Relaxed structures from a DFT study of the reaction SiCl2* → SiCl* + Cl* (decomposition of an adsorbed fragment; the group's Cl moves to a surface Si atom that is two bonds from its site) bridging the two atoms of one dimer (Si and Si) on otherwise clean Si0.5Ge0.5(001)-2×1, strained to the lattice of Si (−2.0%)

They can include metastable forms and reference structures, such as a clean host or a free molecule. Learned potentials proposed many of the starting structures, and made any amorphous part.

A slab (Cl2Ge55H32Si58), relaxed in r2SCAN+rVV10 with the first 64 atoms held:
147
Lattice="15.3748 0 0 0 15.3748 0 0 0 25" pbc="T T F"
H 1.922 0.803 6.033
H 5.766 0.766 6
H 9.609 0.803 6.033
H 13.453 0.766 6
H 1.922 3.04 6.033
H 9.609 3.04 6.033
H 5.766 3.078 6
H 13.453 3.078 6
H 1.922 4.647 6.033
H 5.766 4.647 6.033
H 9.609 4.61 6
H 13.453 4.61 6
H 1.922 6.884 6.033
H 5.766 6.884 6.033
H 9.609 6.921 6
H 13.453 6.921 6
H 1.922 8.453 6
H 5.766 8.453 6
H 9.609 8.453 6
H 13.453 8.491 6.033
H 13.453 10.728 6.033
H 1.922 10.765 6
H 5.766 10.765 6
H 9.609 10.765 6
H 1.922 12.335 6.033
H 5.766 12.335 6.033
H 9.609 12.297 6
H 13.453 12.335 6.033
H 1.922 14.571 6.033
H 5.766 14.571 6.033
H 9.609 14.609 6
H 13.453 14.571 6.033
Si 1.922 1.922 7.018
Ge 5.766 1.922 7.018
Si 9.609 1.922 7.018
Ge 13.453 1.922 7.018
Si 1.922 5.766 7.018
Si 5.766 5.766 7.018
Ge 9.609 5.766 7.018
Ge 13.453 5.766 7.018
Ge 1.922 9.609 7.018
Ge 5.766 9.609 7.018
Ge 9.609 9.609 7.018
Si 13.453 9.609 7.018
Si 1.922 13.453 7.018
Si 5.766 13.453 7.018
Ge 9.609 13.453 7.018
Si 13.453 13.453 7.018
Si 0 1.922 8.424
Ge 3.844 1.922 8.424
Si 7.687 1.922 8.424
Ge 11.531 1.922 8.424
Ge 0 5.766 8.424
Si 3.844 5.766 8.424
Ge 7.687 5.766 8.424
Ge 11.531 5.766 8.424
Ge 0 9.609 8.424
Si 3.844 9.609 8.424
Si 7.687 9.609 8.424
Si 11.531 9.609 8.424
Ge 0 13.453 8.424
Ge 3.844 13.453 8.424
Si 7.687 13.453 8.424
Si 11.531 13.453 8.424
Si 7.692 0.002 9.775
Si 15.343 0.028 9.808
Ge 7.626 3.817 9.84
Si 11.564 3.84 9.824
Ge 15.295 3.812 9.836
Si 3.851 3.87 9.787
Si 0.017 7.688 9.822
Ge 3.889 7.69 9.821
Ge 3.842 11.502 9.837
Si 7.668 11.53 9.787
Si 11.526 11.531 9.773
Si 15.341 11.534 9.818
Ge 3.869 0 9.865
Ge 7.707 7.712 9.853
Ge 11.573 7.716 9.854
Ge 11.582 15.344 9.861
Si 1.884 0.033 11.123
Ge 1.925 3.815 11.144
Si 1.931 7.722 11.129
Si 1.869 11.513 11.134
Si 9.6 11.524 11.096
Si 9.585 15.355 11.131
Ge 9.62 3.791 11.16
Si 9.645 7.71 11.204
Si 13.509 -0.001 11.308
Si 13.401 3.808 11.294
Ge 5.686 3.855 11.324
Ge 13.527 7.709 11.321
Ge 5.784 11.522 11.308
Ge 13.422 11.552 11.262
Ge 5.831 15.373 11.304
Ge 5.797 7.704 11.363
Si 9.575 13.437 12.443
Si 1.922 1.887 12.511
Si 9.589 1.852 12.515
Ge 1.926 5.799 12.518
Si 1.909 9.619 12.477
Si 9.568 9.645 12.487
Ge 1.895 13.471 12.481
Ge 9.594 5.754 12.553
Si 13.43 1.913 12.691
Si 13.515 9.649 12.728
Si 13.477 13.471 12.72
Ge 5.705 1.917 12.798
Ge 13.53 5.718 12.757
Ge 5.785 5.767 12.844
Ge 5.767 13.452 12.806
Ge 5.776 9.632 12.858
Ge 11.447 1.828 14.043
Ge 0.042 2.043 14.027
Ge 11.478 9.628 13.986
Si 0.109 9.713 14.016
Si 0.046 13.281 14.045
Si 7.825 13.332 14.038
Ge 11.438 13.632 13.994
Si 3.674 1.781 14.071
Ge 7.763 2.002 14.117
Si 0.125 5.634 14.125
Ge 11.518 5.763 14.132
Si 3.681 9.514 14.051
Si 7.851 9.745 14.088
Si 3.72 13.619 14.08
Ge 7.813 5.664 14.208
Ge 3.756 5.944 14.184
Si 0.96 7.692 14.804
Ge 2.81 11.571 14.848
Si 8.698 15.336 14.816
Ge 2.817 3.841 14.915
Si 10.503 3.805 14.905
Ge 10.473 11.617 14.903
Ge 0.91 15.321 14.9
Si 10.817 7.732 15.223
Si 8.369 7.757 15.221
Si 0.511 11.498 15.538
Si 0.517 3.832 15.611
Si 3.155 7.8 15.608
Si 8.182 11.566 15.587
Ge 3.287 0.007 15.719
Ge 10.973 0.01 15.707
Ge 8.251 3.786 15.821
Si 9.606 7.794 17.182
Cl 9.645 6.097 18.337
Cl 9.707 9.452 18.382

A slab (Cl2Ge55H32Si58), relaxed in r2SCAN+rVV10 with the first 64 atoms held:
147
Lattice="15.3748 0 0 0 15.3748 0 0 0 25" pbc="T T F"
H 1.922 0.803 6.033
H 5.766 0.766 6
H 9.609 0.803 6.033
H 13.453 0.766 6
H 1.922 3.04 6.033
H 9.609 3.04 6.033
H 5.766 3.078 6
H 13.453 3.078 6
H 1.922 4.647 6.033
H 5.766 4.647 6.033
H 9.609 4.61 6
H 13.453 4.61 6
H 1.922 6.884 6.033
H 5.766 6.884 6.033
H 9.609 6.921 6
H 13.453 6.921 6
H 1.922 8.453 6
H 5.766 8.453 6
H 9.609 8.453 6
H 13.453 8.491 6.033
H 13.453 10.728 6.033
H 1.922 10.765 6
H 5.766 10.765 6
H 9.609 10.765 6
H 1.922 12.335 6.033
H 5.766 12.335 6.033
H 9.609 12.297 6
H 13.453 12.335 6.033
H 1.922 14.571 6.033
H 5.766 14.571 6.033
H 9.609 14.609 6
H 13.453 14.571 6.033
Si 1.922 1.922 7.018
Ge 5.766 1.922 7.018
Si 9.609 1.922 7.018
Ge 13.453 1.922 7.018
Si 1.922 5.766 7.018
Si 5.766 5.766 7.018
Ge 9.609 5.766 7.018
Ge 13.453 5.766 7.018
Ge 1.922 9.609 7.018
Ge 5.766 9.609 7.018
Ge 9.609 9.609 7.018
Si 13.453 9.609 7.018
Si 1.922 13.453 7.018
Si 5.766 13.453 7.018
Ge 9.609 13.453 7.018
Si 13.453 13.453 7.018
Si 0 1.922 8.424
Ge 3.844 1.922 8.424
Si 7.687 1.922 8.424
Ge 11.531 1.922 8.424
Ge 0 5.766 8.424
Si 3.844 5.766 8.424
Ge 7.687 5.766 8.424
Ge 11.531 5.766 8.424
Ge 0 9.609 8.424
Si 3.844 9.609 8.424
Si 7.687 9.609 8.424
Si 11.531 9.609 8.424
Ge 0 13.453 8.424
Ge 3.844 13.453 8.424
Si 7.687 13.453 8.424
Si 11.531 13.453 8.424
Si 7.666 0 9.788
Si 15.323 0.03 9.811
Ge 7.674 3.815 9.831
Si 11.605 3.844 9.828
Ge 15.333 3.815 9.842
Si 3.891 3.866 9.785
Ge 3.829 7.689 9.821
Si 15.341 7.687 9.828
Ge 3.876 11.505 9.832
Si 7.699 11.527 9.768
Si 11.561 11.531 9.777
Si 15.368 11.533 9.814
Ge 7.668 7.715 9.852
Ge 11.535 7.719 9.85
Ge 11.548 15.343 9.86
Ge 3.835 15.373 9.874
Si 1.851 0.03 11.148
Ge 1.979 3.814 11.144
Si 1.868 7.717 11.143
Si 1.907 11.512 11.119
Si 9.622 11.522 11.08
Si 9.556 15.349 11.148
Ge 9.665 3.801 11.16
Si 9.598 7.724 11.198
Si 13.472 0.008 11.293
Ge 5.746 3.833 11.307
Si 13.447 3.83 11.307
Ge 5.738 7.7 11.343
Ge 13.47 7.713 11.331
Ge 5.835 11.531 11.285
Ge 13.471 11.545 11.272
Ge 5.791 15.366 11.321
Si 9.59 13.412 12.445
Si 1.925 1.897 12.525
Si 9.599 1.864 12.514
Ge 1.917 5.788 12.536
Ge 9.664 5.773 12.539
Si 1.905 9.63 12.469
Si 9.642 9.658 12.483
Ge 1.909 13.448 12.493
Si 13.447 1.919 12.68
Si 13.503 13.485 12.697
Ge 5.723 1.918 12.817
Ge 13.488 5.737 12.79
Ge 5.737 5.753 12.803
Ge 5.745 9.637 12.813
Si 13.486 9.647 12.751
Ge 5.797 13.432 12.815
Ge 0.042 1.866 14.041
Ge 11.477 2.058 14.045
Si 0.101 9.545 14.005
Si 3.671 9.71 14.039
Si 7.827 9.661 14.021
Ge 11.463 9.741 14.043
Ge 11.472 13.333 13.96
Ge 7.796 1.765 14.118
Si 3.689 1.998 14.084
Ge 7.78 5.787 14.131
Si 0.096 5.911 14.124
Si 3.746 13.276 14.08
Si 7.852 13.541 14.067
Si 0.049 13.57 14.069
Ge 3.754 5.634 14.223
Ge 11.468 5.668 14.167
Si 2.798 7.699 14.817
Si 0.948 11.564 14.781
Si 0.954 3.89 14.853
Si 8.801 11.589 14.859
Ge 2.855 15.31 14.882
Ge 10.55 15.365 14.855
Ge 8.8 3.784 15.018
Si 10.918 7.737 15.208
Si 8.466 7.774 15.217
Si 0.573 7.765 15.523
Si 8.27 15.292 15.613
Si 11.107 3.81 15.677
Ge 3.22 11.491 15.668
Ge 11.085 11.579 15.706
Ge 0.475 15.37 15.69
Ge 3.212 3.74 15.758
Si 9.693 7.789 17.17
Cl 9.604 6.075 18.296
Cl 9.624 9.43 18.4

A slab (Cl2Ge55H34Si58), relaxed in r2SCAN+rVV10 with the first 64 atoms held:
149
Lattice="15.3748 0 0 0 15.3748 0 0 0 25" pbc="T T F"
H 1.922 0.803 6.033
H 5.766 0.766 6
H 9.609 0.803 6.033
H 13.453 0.766 6
H 1.922 3.04 6.033
H 9.609 3.04 6.033
H 5.766 3.078 6
H 13.453 3.078 6
H 1.922 4.647 6.033
H 5.766 4.647 6.033
H 9.609 4.61 6
H 13.453 4.61 6
H 1.922 6.884 6.033
H 5.766 6.884 6.033
H 9.609 6.921 6
H 13.453 6.921 6
H 1.922 8.453 6
H 5.766 8.453 6
H 9.609 8.453 6
H 13.453 8.491 6.033
H 13.453 10.728 6.033
H 1.922 10.765 6
H 5.766 10.765 6
H 9.609 10.765 6
H 1.922 12.335 6.033
H 5.766 12.335 6.033
H 9.609 12.297 6
H 13.453 12.335 6.033
H 1.922 14.571 6.033
H 5.766 14.571 6.033
H 9.609 14.609 6
H 13.453 14.571 6.033
Si 1.922 1.922 7.018
Ge 5.766 1.922 7.018
Si 9.609 1.922 7.018
Ge 13.453 1.922 7.018
Si 1.922 5.766 7.018
Si 5.766 5.766 7.018
Ge 9.609 5.766 7.018
Ge 13.453 5.766 7.018
Ge 1.922 9.609 7.018
Ge 5.766 9.609 7.018
Ge 9.609 9.609 7.018
Si 13.453 9.609 7.018
Si 1.922 13.453 7.018
Si 5.766 13.453 7.018
Ge 9.609 13.453 7.018
Si 13.453 13.453 7.018
Si 0 1.922 8.424
Ge 3.844 1.922 8.424
Si 7.687 1.922 8.424
Ge 11.531 1.922 8.424
Ge 0 5.766 8.424
Si 3.844 5.766 8.424
Ge 7.687 5.766 8.424
Ge 11.531 5.766 8.424
Ge 0 9.609 8.424
Si 3.844 9.609 8.424
Si 7.687 9.609 8.424
Si 11.531 9.609 8.424
Ge 0 13.453 8.424
Ge 3.844 13.453 8.424
Si 7.687 13.453 8.424
Si 11.531 13.453 8.424
Si 7.669 0.001 9.79
Si 15.325 0.03 9.811
Ge 7.672 3.813 9.831
Si 11.603 3.844 9.828
Ge 15.33 3.815 9.845
Si 3.891 3.867 9.786
Ge 3.831 7.687 9.821
Ge 11.533 7.718 9.85
Si 15.345 7.685 9.825
Ge 3.878 11.505 9.833
Si 7.693 11.527 9.768
Si 11.558 11.532 9.774
Si 15.37 11.534 9.815
Ge 3.837 -0.001 9.873
Ge 7.669 7.714 9.853
Ge 11.547 15.346 9.858
Si 1.852 0.028 11.147
Ge 1.978 3.815 11.145
Si 1.87 7.716 11.143
Si 1.909 11.513 11.121
Si 9.62 11.522 11.073
Ge 9.663 3.797 11.159
Si 9.6 7.723 11.201
Si 9.562 15.349 11.152
Si 13.471 0.013 11.29
Ge 5.746 3.836 11.311
Si 13.442 3.832 11.312
Ge 5.738 7.701 11.343
Ge 13.473 7.707 11.322
Ge 5.833 11.531 11.292
Ge 13.467 11.548 11.266
Ge 5.791 15.364 11.32
Si 9.561 13.41 12.432
Si 1.924 1.896 12.521
Si 9.598 1.864 12.522
Ge 1.917 5.788 12.538
Ge 9.657 5.766 12.537
Si 1.909 9.628 12.468
Si 9.61 9.66 12.476
Ge 1.91 13.448 12.498
Si 13.443 1.92 12.687
Si 13.506 9.644 12.732
Si 13.515 13.489 12.69
Ge 5.721 1.918 12.815
Ge 13.482 5.741 12.796
Ge 5.743 5.756 12.809
Ge 5.749 9.63 12.818
Ge 5.798 13.439 12.82
Ge 11.461 13.435 13.913
Ge 0.044 1.872 14.039
Si 0.108 9.549 14.004
Ge 11.47 9.641 13.988
Si 3.675 9.705 14.037
Si 7.834 9.667 14.011
Si 7.864 13.518 14.048
Ge 7.791 1.771 14.124
Si 3.686 1.994 14.081
Ge 11.475 2.073 14.062
Ge 7.785 5.791 14.144
Si 0.093 5.918 14.126
Si 3.749 13.273 14.083
Si 0.05 13.577 14.075
Ge 3.756 5.633 14.225
Ge 11.454 5.666 14.167
Si 0.956 3.897 14.849
Si 2.799 7.698 14.82
Si 0.953 11.57 14.778
Ge 10.498 0.037 14.887
Ge 2.856 15.306 14.885
Ge 8.796 3.787 15.031
Si 10.885 7.711 15.226
Si 8.447 7.784 15.228
Si 8.391 11.576 15.235
Ge 10.824 11.562 15.31
Si 0.572 7.771 15.528
Si 8.22 15.278 15.607
Ge 0.475 0.005 15.693
Si 11.106 3.823 15.693
Ge 3.222 11.487 15.668
Ge 3.212 3.737 15.756
H 11.422 11.622 16.721
Cl 7.571 11.542 17.144
Si 9.671 7.866 17.19
H 9.673 9.117 17.988
Cl 9.594 6.232 18.434

A slab (Cl2Ge55H32Si58), relaxed in r2SCAN+rVV10 with the first 64 atoms held:
147
Lattice="15.3748 0 0 0 15.3748 0 0 0 25" pbc="T T F"
H 1.922 0.803 6.033
H 5.766 0.766 6
H 9.609 0.803 6.033
H 13.453 0.766 6
H 1.922 3.04 6.033
H 9.609 3.04 6.033
H 5.766 3.078 6
H 13.453 3.078 6
H 1.922 4.647 6.033
H 5.766 4.647 6.033
H 9.609 4.61 6
H 13.453 4.61 6
H 1.922 6.884 6.033
H 5.766 6.884 6.033
H 9.609 6.921 6
H 13.453 6.921 6
H 1.922 8.453 6
H 5.766 8.453 6
H 9.609 8.453 6
H 13.453 8.491 6.033
H 13.453 10.728 6.033
H 1.922 10.765 6
H 5.766 10.765 6
H 9.609 10.765 6
H 1.922 12.335 6.033
H 5.766 12.335 6.033
H 9.609 12.297 6
H 13.453 12.335 6.033
H 1.922 14.571 6.033
H 5.766 14.571 6.033
H 9.609 14.609 6
H 13.453 14.571 6.033
Si 1.922 1.922 7.018
Ge 5.766 1.922 7.018
Si 9.609 1.922 7.018
Ge 13.453 1.922 7.018
Si 1.922 5.766 7.018
Si 5.766 5.766 7.018
Ge 9.609 5.766 7.018
Ge 13.453 5.766 7.018
Ge 1.922 9.609 7.018
Ge 5.766 9.609 7.018
Ge 9.609 9.609 7.018
Si 13.453 9.609 7.018
Si 1.922 13.453 7.018
Si 5.766 13.453 7.018
Ge 9.609 13.453 7.018
Si 13.453 13.453 7.018
Si 0 1.922 8.424
Ge 3.844 1.922 8.424
Si 7.687 1.922 8.424
Ge 11.531 1.922 8.424
Ge 0 5.766 8.424
Si 3.844 5.766 8.424
Ge 7.687 5.766 8.424
Ge 11.531 5.766 8.424
Ge 0 9.609 8.424
Si 3.844 9.609 8.424
Si 7.687 9.609 8.424
Si 11.531 9.609 8.424
Ge 0 13.453 8.424
Ge 3.844 13.453 8.424
Si 7.687 13.453 8.424
Si 11.531 13.453 8.424
Si 7.667 0 9.79
Si 15.321 0.028 9.812
Ge 7.672 3.818 9.836
Si 11.599 3.847 9.833
Ge 15.332 3.813 9.842
Si 3.891 3.866 9.785
Ge 3.828 7.686 9.816
Ge 11.534 7.718 9.847
Si 15.348 7.684 9.821
Ge 3.88 11.505 9.833
Si 7.699 11.528 9.775
Si 11.559 11.532 9.776
Si 15.371 11.534 9.814
Ge 3.834 -0.001 9.872
Ge 7.668 7.715 9.854
Ge 11.547 15.345 9.858
Si 1.85 0.025 11.147
Ge 1.978 3.811 11.144
Si 1.87 7.714 11.141
Si 1.91 11.511 11.119
Si 9.629 11.539 11.086
Si 9.561 15.354 11.15
Ge 9.661 3.813 11.177
Si 9.603 7.737 11.2
Si 13.468 0.004 11.294
Ge 5.742 3.831 11.311
Si 13.445 3.819 11.306
Ge 5.732 7.696 11.337
Ge 13.476 7.7 11.312
Ge 5.833 11.531 11.294
Ge 13.469 11.549 11.264
Ge 5.787 15.363 11.316
Si 1.922 1.893 12.523
Si 9.588 1.869 12.521
Ge 1.918 5.785 12.534
Si 1.906 9.627 12.466
Si 9.602 9.671 12.481
Ge 1.906 13.446 12.498
Si 9.56 13.422 12.453
Ge 9.648 5.804 12.565
Si 13.441 1.911 12.686
Si 13.508 9.637 12.715
Si 13.501 13.481 12.702
Ge 5.719 1.913 12.816
Ge 13.494 5.73 12.777
Ge 5.736 5.753 12.803
Ge 5.738 9.622 12.809
Ge 5.793 13.441 12.821
Ge 0.041 1.865 14.039
Si 0.103 9.544 13.998
Ge 11.486 9.624 13.981
Si 3.67 9.702 14.036
Si 7.816 9.66 14.001
Ge 11.462 13.376 13.956
Ge 7.784 1.762 14.127
Si 3.685 1.989 14.082
Ge 11.467 2.037 14.051
Si 0.096 5.911 14.118
Si 3.745 13.269 14.082
Si 7.852 13.515 14.052
Si 0.045 13.572 14.073
Ge 3.754 5.63 14.223
Ge 11.489 5.652 14.167
Ge 7.758 5.804 14.16
Si 0.955 3.89 14.846
Si 2.794 7.694 14.815
Si 0.947 11.565 14.777
Ge 2.854 15.301 14.887
Ge 10.497 15.372 14.881
Ge 8.775 3.791 15.021
Si 10.924 7.7 15.202
Si 8.364 11.565 15.222
Si 8.412 7.797 15.259
Ge 10.818 11.501 15.39
Si 0.566 7.765 15.521
Si 8.218 15.272 15.613
Si 11.085 3.801 15.658
Ge 3.217 11.483 15.669
Ge 0.472 15.373 15.693
Ge 3.21 3.734 15.755
Cl 7.495 11.532 17.108
Si 9.709 7.976 17.195
Cl 9.634 6.075 18.094

A slab (Cl2Ge55H32Si58), relaxed in r2SCAN+rVV10 with the first 64 atoms held:
147
Lattice="15.3748 0 0 0 15.3748 0 0 0 25" pbc="T T F"
H 1.922 0.803 6.033
H 5.766 0.766 6
H 9.609 0.803 6.033
H 13.453 0.766 6
H 1.922 3.04 6.033
H 9.609 3.04 6.033
H 5.766 3.078 6
H 13.453 3.078 6
H 1.922 4.647 6.033
H 5.766 4.647 6.033
H 9.609 4.61 6
H 13.453 4.61 6
H 1.922 6.884 6.033
H 5.766 6.884 6.033
H 9.609 6.921 6
H 13.453 6.921 6
H 1.922 8.453 6
H 5.766 8.453 6
H 9.609 8.453 6
H 13.453 8.491 6.033
H 13.453 10.728 6.033
H 1.922 10.765 6
H 5.766 10.765 6
H 9.609 10.765 6
H 1.922 12.335 6.033
H 5.766 12.335 6.033
H 9.609 12.297 6
H 13.453 12.335 6.033
H 1.922 14.571 6.033
H 5.766 14.571 6.033
H 9.609 14.609 6
H 13.453 14.571 6.033
Si 1.922 1.922 7.018
Ge 5.766 1.922 7.018
Si 9.609 1.922 7.018
Ge 13.453 1.922 7.018
Si 1.922 5.766 7.018
Si 5.766 5.766 7.018
Ge 9.609 5.766 7.018
Ge 13.453 5.766 7.018
Ge 1.922 9.609 7.018
Ge 5.766 9.609 7.018
Ge 9.609 9.609 7.018
Si 13.453 9.609 7.018
Si 1.922 13.453 7.018
Si 5.766 13.453 7.018
Ge 9.609 13.453 7.018
Si 13.453 13.453 7.018
Si 0 1.922 8.424
Ge 3.844 1.922 8.424
Si 7.687 1.922 8.424
Ge 11.531 1.922 8.424
Ge 0 5.766 8.424
Si 3.844 5.766 8.424
Ge 7.687 5.766 8.424
Ge 11.531 5.766 8.424
Ge 0 9.609 8.424
Si 3.844 9.609 8.424
Si 7.687 9.609 8.424
Si 11.531 9.609 8.424
Ge 0 13.453 8.424
Ge 3.844 13.453 8.424
Si 7.687 13.453 8.424
Si 11.531 13.453 8.424
Si 7.671 0.002 9.782
Si 15.325 0.029 9.809
Ge 7.652 3.816 9.833
Si 11.584 3.84 9.837
Ge 15.328 3.812 9.843
Si 3.887 3.867 9.785
Ge 3.835 7.687 9.82
Ge 11.539 7.723 9.846
Si 15.356 7.688 9.815
Ge 3.866 11.505 9.825
Si 7.711 11.522 9.787
Si 11.554 11.528 9.788
Si 15.358 11.536 9.816
Ge 3.833 0.001 9.875
Ge 7.666 7.715 9.85
Ge 11.559 15.344 9.859
Ge 1.975 3.812 11.145
Si 1.875 7.711 11.14
Si 1.899 11.514 11.116
Si 9.635 11.513 11.131
Si 9.562 15.365 11.136
Si 1.849 0.03 11.151
Ge 9.633 3.769 11.168
Si 9.6 7.711 11.191
Ge 5.799 0.018 11.309
Si 13.483 0.013 11.296
Ge 5.729 3.843 11.318
Si 13.438 3.807 11.299
Ge 5.741 7.682 11.345
Ge 13.487 7.714 11.302
Ge 5.824 11.531 11.273
Ge 13.461 11.564 11.283
Si 9.638 13.437 12.447
Si 1.926 1.896 12.53
Ge 1.92 5.787 12.539
Ge 9.605 5.767 12.512
Si 1.903 9.628 12.457
Si 9.615 9.604 12.543
Ge 1.902 13.445 12.494
Si 9.615 1.846 12.553
Si 13.426 1.915 12.698
Ge 13.518 5.735 12.736
Si 13.518 9.64 12.723
Si 13.483 13.5 12.721
Ge 5.748 1.921 12.828
Ge 5.778 5.758 12.829
Ge 5.713 9.634 12.79
Ge 5.757 13.45 12.775
Ge 0.036 1.87 14.036
Ge 11.482 5.678 14.045
Si 0.113 9.549 13.999
Si 3.656 9.709 14.034
Ge 11.523 9.659 14.046
Si 7.813 13.5 14.01
Ge 11.451 13.593 14.002
Ge 11.452 1.866 14.054
Si 3.7 2.004 14.081
Si 0.093 5.911 14.119
Si 7.754 9.647 14.052
Si 3.735 13.283 14.08
Si 0.042 13.582 14.073
Ge 7.796 2.061 14.181
Ge 3.769 5.633 14.218
Ge 7.823 5.649 14.16
Si 8.823 0.049 14.843
Si 2.795 7.691 14.811
Si 0.945 11.577 14.777
Si 8.781 11.572 14.811
Si 0.948 3.89 14.851
Ge 2.857 15.324 14.885
Si 8.374 7.716 15.184
Si 10.95 7.666 15.174
Si 10.803 3.789 15.301
Si 0.568 7.767 15.519
Ge 11.057 11.611 15.46
Ge 0.476 0.008 15.691
Ge 11.088 0.004 15.697
Ge 3.218 11.491 15.666
Ge 3.211 3.747 15.753
Ge 8.358 3.862 15.819
Cl 11.863 3.79 17.104
Si 9.67 7.749 17.111
Cl 9.794 9.688 17.884

A slab (Cl2Ge55H32Si58), relaxed in r2SCAN+rVV10 with the first 64 atoms held:
147
Lattice="15.3748 0 0 0 15.3748 0 0 0 25" pbc="T T F"
H 1.922 0.803 6.033
H 5.766 0.766 6
H 9.609 0.803 6.033
H 13.453 0.766 6
H 1.922 3.04 6.033
H 9.609 3.04 6.033
H 5.766 3.078 6
H 13.453 3.078 6
H 1.922 4.647 6.033
H 5.766 4.647 6.033
H 9.609 4.61 6
H 13.453 4.61 6
H 1.922 6.884 6.033
H 5.766 6.884 6.033
H 9.609 6.921 6
H 13.453 6.921 6
H 1.922 8.453 6
H 5.766 8.453 6
H 9.609 8.453 6
H 13.453 8.491 6.033
H 13.453 10.728 6.033
H 1.922 10.765 6
H 5.766 10.765 6
H 9.609 10.765 6
H 1.922 12.335 6.033
H 5.766 12.335 6.033
H 9.609 12.297 6
H 13.453 12.335 6.033
H 1.922 14.571 6.033
H 5.766 14.571 6.033
H 9.609 14.609 6
H 13.453 14.571 6.033
Si 1.922 1.922 7.018
Ge 5.766 1.922 7.018
Si 9.609 1.922 7.018
Ge 13.453 1.922 7.018
Si 1.922 5.766 7.018
Si 5.766 5.766 7.018
Ge 9.609 5.766 7.018
Ge 13.453 5.766 7.018
Ge 1.922 9.609 7.018
Ge 5.766 9.609 7.018
Ge 9.609 9.609 7.018
Si 13.453 9.609 7.018
Si 1.922 13.453 7.018
Si 5.766 13.453 7.018
Ge 9.609 13.453 7.018
Si 13.453 13.453 7.018
Si 0 1.922 8.424
Ge 3.844 1.922 8.424
Si 7.687 1.922 8.424
Ge 11.531 1.922 8.424
Ge 0 5.766 8.424
Si 3.844 5.766 8.424
Ge 7.687 5.766 8.424
Ge 11.531 5.766 8.424
Ge 0 9.609 8.424
Si 3.844 9.609 8.424
Si 7.687 9.609 8.424
Si 11.531 9.609 8.424
Ge 0 13.453 8.424
Ge 3.844 13.453 8.424
Si 7.687 13.453 8.424
Si 11.531 13.453 8.424
Si 7.679 0.006 9.798
Si 15.33 0.024 9.807
Ge 7.645 3.81 9.818
Si 11.59 3.827 9.825
Ge 15.326 3.809 9.838
Si 3.87 3.857 9.774
Ge 3.832 7.695 9.816
Ge 7.671 7.72 9.846
Ge 11.558 7.732 9.834
Si 15.364 7.698 9.813
Ge 3.862 11.505 9.828
Si 7.714 11.521 9.788
Si 11.552 11.525 9.794
Si 15.342 11.528 9.832
Ge 3.847 0.008 9.889
Ge 11.543 15.351 9.875
Ge 9.63 3.73 11.131
Ge 1.968 3.813 11.145
Si 1.878 7.717 11.144
Si 1.894 11.511 11.119
Si 9.633 11.493 11.137
Si 1.854 0.028 11.153
Si 9.62 7.745 11.159
Si 9.551 15.372 11.19
Ge 5.821 0.029 11.346
Ge 5.714 3.816 11.286
Si 13.439 3.805 11.294
Ge 5.737 7.715 11.333
Ge 13.501 7.748 11.297
Ge 5.826 11.537 11.273
Ge 13.44 11.528 11.322
Si 13.486 15.358 11.29
Ge 9.675 5.751 12.377
Si 1.929 1.897 12.529
Ge 1.929 5.788 12.535
Si 1.893 9.63 12.469
Ge 1.905 13.444 12.496
Si 9.653 13.419 12.459
Si 9.575 1.882 12.621
Si 9.638 9.599 12.57
Si 13.451 1.89 12.669
Ge 5.705 5.743 12.738
Ge 13.56 5.761 12.688
Si 13.471 13.478 12.735
Si 13.446 9.612 12.817
Ge 5.728 9.656 12.81
Ge 5.772 13.447 12.795
Ge 5.761 1.956 12.88
Ge 7.812 5.809 13.876
Ge 11.517 5.781 13.934
Ge 11.486 1.806 14.028
Ge 0.039 1.853 14.039
Si 0.098 9.535 14.016
Si 3.66 9.723 14.037
Si 7.843 13.503 14.023
Ge 11.446 13.466 14.042
Si 3.69 2.017 14.095
Si 0.102 5.91 14.111
Si 7.781 9.708 14.065
Si 3.738 13.286 14.086
Si 0.043 13.564 14.07
Ge 3.768 5.64 14.218
Ge 11.429 9.616 14.208
Ge 7.784 2.091 14.367
Si 0.938 3.883 14.844
Si 2.807 7.704 14.811
Si 0.942 11.56 14.788
Si 8.86 0.044 14.899
Si 8.864 11.607 14.885
Ge 2.857 15.326 14.889
Si 8.317 7.715 15.131
Si 11.072 3.834 15.152
Si 10.722 7.526 15.312
Ge 8.706 4.237 15.507
Si 0.584 7.754 15.526
Ge 3.216 11.497 15.672
Ge 11.114 11.594 15.702
Ge 11.128 15.329 15.683
Ge 0.476 15.365 15.692
Ge 3.198 3.759 15.76
Si 9.219 6.497 16.902
Cl 11.996 3.873 17.021
Cl 9.164 6.866 18.932
